Relaxed point defects in ScTi4N4 (C2/c)

Each is one defect in a periodic cell, named by the atoms that it adds and removes. Nearby atoms may have rearranged, and its site needn't be the most stable one. Unless it was free, the lattice is the bulk crystal's, which may come from another functional.

Cu in place of one Sc atom (CuN32Sc7Ti32), relaxed in r2SCAN:
72
Lattice="1.6819 0 9.869 -4.4348 7.5364 4.9726 -4.4348 -7.5364 4.9726" pbc="T T T"
Sc -2.224 3.767 2.494
N -1.344 2.176 3.715
Cu -3.026 -3.575 4.886
Ti -0.352 0.773 4.899
Ti -3.106 2.27 4.9
Ti -3.244 -0.802 4.993
Ti -3.121 5.268 5.031
N -4.878 -3.788 6.21
N -2.242 -2.116 6.229
N -4.875 -0.751 6.209
N 0.383 -0.752 6.161
N -4.887 2.177 6.218
N -2.238 3.766 6.196
N -4.884 5.358 6.216
Ti -4.012 -2.308 7.331
Sc -1.404 -3.772 7.384
Ti -6.524 -0.783 7.412
Ti -1.245 -0.763 7.391
Sc -4.001 3.767 7.437
Ti -3.887 6.758 7.401
Ti -4.006 -5.265 7.483
Ti -4.141 0.782 7.494
Ti -1.359 2.264 7.494
Ti -6.658 2.301 7.575
N -0.512 -2.182 8.648
N -3.143 -3.772 8.658
N -5.777 -2.178 8.687
N -5.793 0.75 8.698
N -0.49 0.751 8.665
N -3.149 2.178 8.678
N -5.773 3.774 8.688
N -3.136 5.35 8.671
Ti -2.276 -5.266 9.828
Sc -4.905 -3.771 9.914
Ti 0.243 -0.774 9.923
Ti -7.426 0.82 9.916
Ti -2.151 0.778 9.852
Ti -4.949 2.3 9.851
Sc -2.271 3.766 9.9
Ti -2.27 -2.274 9.971
Ti -5.04 -0.779 9.957
Ti -4.935 5.265 9.977
N -4.033 -5.356 11.149
N -1.404 -3.765 11.14
N -4.036 -2.188 11.148
N -1.4 -0.741 11.129
N -1.409 2.183 11.131
N -4.055 3.77 11.144
N -6.677 -0.747 11.166
N -6.656 2.127 11.203
Ti -5.805 -2.285 12.323
Ti -0.53 -2.266 12.302
Ti -3.058 -0.757 12.307
Ti -3.183 5.27 12.308
Ti -3.297 -6.775 12.404
Sc -3.144 -3.772 12.413
Ti -0.657 0.779 12.398
Ti -3.175 2.284 12.45
Ti -5.919 0.754 12.463
N -2.311 -5.423 13.584
N -4.923 -3.774 13.629
N -2.346 -2.128 13.579
N -7.578 0.741 13.64
N -2.304 0.747 13.606
N -4.944 2.186 13.624
N -2.307 3.767 13.605
Ti -4.026 -5.261 14.794
Ti -3.944 0.78 14.818
Ti -4.034 -2.308 14.926
Ti -6.824 -0.78 14.919
Sc -4.075 3.77 14.857
N -5.831 -2.181 16.095

Cu in place of one Ti atom (CuN32Sc8Ti31), relaxed in r2SCAN:
72
Lattice="1.6819 0 9.869 -4.4348 7.5364 4.9726 -4.4348 -7.5364 4.9726" pbc="T T T"
N -1.334 2.188 3.713
Ti -0.346 0.784 4.888
Ti -3.103 2.273 4.903
Sc -3.102 -3.823 4.974
Ti -3.223 -0.773 5.003
Ti -3.095 5.267 5.063
N -4.866 -3.772 6.211
N -2.234 -2.18 6.191
N -4.871 -0.739 6.211
N 0.393 -0.735 6.163
N -4.871 2.182 6.213
N -2.235 3.768 6.201
N -4.873 5.364 6.226
Sc -1.352 -3.733 7.449
Ti -3.993 -2.255 7.367
Ti -1.251 -0.757 7.379
Ti -6.507 -0.74 7.428
Ti -4.085 0.778 7.447
Ti -3.855 6.762 7.393
Ti -3.945 -5.245 7.48
Sc -6.637 -3.754 7.464
Ti -6.66 2.255 7.548
Ti -1.379 2.273 7.48
Sc -4.014 3.757 7.457
N -3.135 -3.757 8.671
N -0.485 -2.162 8.663
N -5.792 -2.147 8.703
N -5.729 0.758 8.664
N -0.499 0.752 8.654
N -3.149 2.173 8.687
N -5.785 3.754 8.699
N -3.138 5.353 8.679
Cu -7.93 0.396 9.624
Ti -2.263 -5.261 9.836
Sc -4.906 -3.748 9.912
Ti 0.23 -0.776 9.936
Ti -2.152 0.785 9.859
Ti -4.945 2.249 9.871
Sc -2.268 3.774 9.909
Ti -2.277 -2.251 9.97
Ti -5.079 -0.731 9.979
Ti -4.911 5.258 9.99
N -4.042 -5.34 11.132
N -1.398 -3.766 11.134
N -4.048 -2.159 11.148
N -1.398 -0.736 11.136
N -1.394 2.189 11.132
N -6.636 -0.76 11.239
N -6.645 2.234 11.239
N -4.033 3.777 11.156
Ti -0.537 -2.283 12.304
Ti -3.036 -0.764 12.331
Ti -3.159 5.288 12.312
Ti -3.304 -6.737 12.403
Sc -3.177 -3.746 12.363
Ti -5.794 -2.309 12.357
Ti -5.931 0.809 12.405
Ti -0.635 0.788 12.398
Ti -3.164 2.28 12.449
N -2.327 -5.336 13.569
N -4.93 -3.774 13.633
N -2.294 -2.185 13.607
N -2.288 0.75 13.603
N -7.564 0.752 13.624
N -4.927 2.189 13.637
N -2.289 3.779 13.611
Ti -4.055 -5.257 14.763
Ti -3.938 0.778 14.808
Ti -4.046 -2.262 14.925
Ti -6.824 -0.766 14.921
Sc -4.055 3.775 14.862
N -5.83 -2.166 16.106

Cu in place of one N atom (CuN31Sc8Ti32), relaxed in r2SCAN:
72
Lattice="1.6819 0 9.869 -4.4348 7.5364 4.9726 -4.4348 -7.5364 4.9726" pbc="T T T"
N -1.315 2.189 3.681
Ti -2.995 2.311 4.819
Ti -0.342 0.788 4.905
Sc -3.122 -3.738 4.975
Ti -3.257 -0.731 5.021
Ti -3.126 5.259 5.029
N -4.884 -3.761 6.211
N -2.244 -2.158 6.191
N -4.884 -0.756 6.211
N 0.392 -0.726 6.173
Cu -4.884 1.887 6.211
N -2.246 3.765 6.186
N -4.884 5.348 6.211
Sc -1.38 -3.76 7.405
Ti -4.019 -2.284 7.378
Ti -1.26 -0.761 7.379
Ti -6.511 -0.731 7.401
Ti -3.914 6.774 7.395
Ti -4.011 -5.259 7.5
Ti -1.393 2.27 7.489
Sc -3.984 3.827 7.499
Ti -6.773 2.311 7.603
Ti -3.991 0.562 7.781
N -0.514 -2.171 8.641
N -3.143 -3.761 8.666
N -5.796 -2.176 8.695
N -5.8 0.746 8.732
N -0.496 0.75 8.661
N -3.135 2.182 8.725
N -5.793 3.78 8.704
N -3.137 5.365 8.677
Ti -2.258 -5.267 9.83
Sc -4.899 -3.757 9.919
Ti 0.262 -0.762 9.924
Ti -7.457 0.773 9.91
Ti -2.119 0.785 9.886
Ti -4.921 2.282 9.858
Sc -2.271 3.777 9.913
Ti -2.275 -2.261 9.951
Ti -5.059 -0.793 9.978
Ti -4.923 5.285 9.985
N -4.043 -5.346 11.145
N -1.406 -3.771 11.132
N -4.043 -2.166 11.145
N -1.389 -0.746 11.114
N -1.39 2.198 11.132
N -4.043 3.79 11.145
N -6.697 -0.746 11.177
N -6.696 2.198 11.158
Ti -5.812 -2.261 12.34
Ti -0.526 -2.277 12.289
Ti -3.027 -0.793 12.313
Ti -3.163 5.285 12.306
Ti -3.309 -6.749 12.413
Sc -3.187 -3.757 12.372
Ti -5.967 0.785 12.405
Ti -0.629 0.773 12.381
Ti -3.165 2.282 12.432
N -2.336 -5.348 13.637
N -4.943 -3.761 13.625
N -2.291 -2.176 13.596
N -2.286 0.746 13.559
N -7.59 0.75 13.63
N -4.952 2.182 13.566
N -2.293 3.78 13.587
Ti -4.095 0.562 14.51
Ti -4.075 -5.259 14.791
Sc -4.102 3.827 14.792
Ti -4.067 -2.284 14.913
Ti -6.826 -0.761 14.912
N -5.842 -2.158 16.1
Sc -4.964 -3.738 17.316
